Relaxed structures: KCuVN2

Biaxial strain was applied to KCuVN2 in the (001) plane. Positive strain is tensile. Indices refer to the conventional cell of the ordered crystal (P-4m2). The atoms and the rest of the lattice relaxed, so that the only stress is the imposed one.

KCuVN2 (P-4m2), -0.5% biaxial strain in the (001) plane, spin-polarized, relaxed in PBEsol (VASP):
{"group": "P-4m2", "cell": {"a": 3.473, "c": 6.158}, "sites": [["Cu", "1d", 0, 0, 0.5], ["K", "1a", 0, 0, 0], ["N", "2g", 0, 0.5, 0.6517], ["V", "1c", 0.5, 0.5, 0.5]]}

KCuVN2 (P-4m2), -1% biaxial strain in the (001) plane, spin-polarized, relaxed in PBEsol (VASP):
{"group": "P-4m2", "cell": {"a": 3.456, "c": 6.172}, "sites": [["Cu", "1d", 0, 0, 0.5], ["K", "1a", 0, 0, 0], ["N", "2g", 0, 0.5, 0.6529], ["V", "1c", 0.5, 0.5, 0.5]]}

KCuVN2 (P-4m2), -1.5% biaxial strain in the (001) plane, spin-polarized, relaxed in PBEsol (VASP):
{"group": "P-4m2", "cell": {"a": 3.438, "c": 6.185}, "sites": [["Cu", "1d", 0, 0, 0.5], ["K", "1a", 0, 0, 0], ["N", "2g", 0, 0.5, 0.6539], ["V", "1c", 0.5, 0.5, 0.5]]}

KCuVN2 (P-4m2), -1.5% biaxial strain in the (001) plane, other dimensions held, spin-polarized, relaxed in PBEsol (VASP):
{"group": "P-4m2", "cell": {"a": 3.438, "c": 6.144}, "sites": [["Cu", "1d", 0, 0, 0.5], ["K", "1a", 0, 0, 0], ["N", "2g", 0, 0.5, 0.6546], ["V", "1c", 0.5, 0.5, 0.5]]}
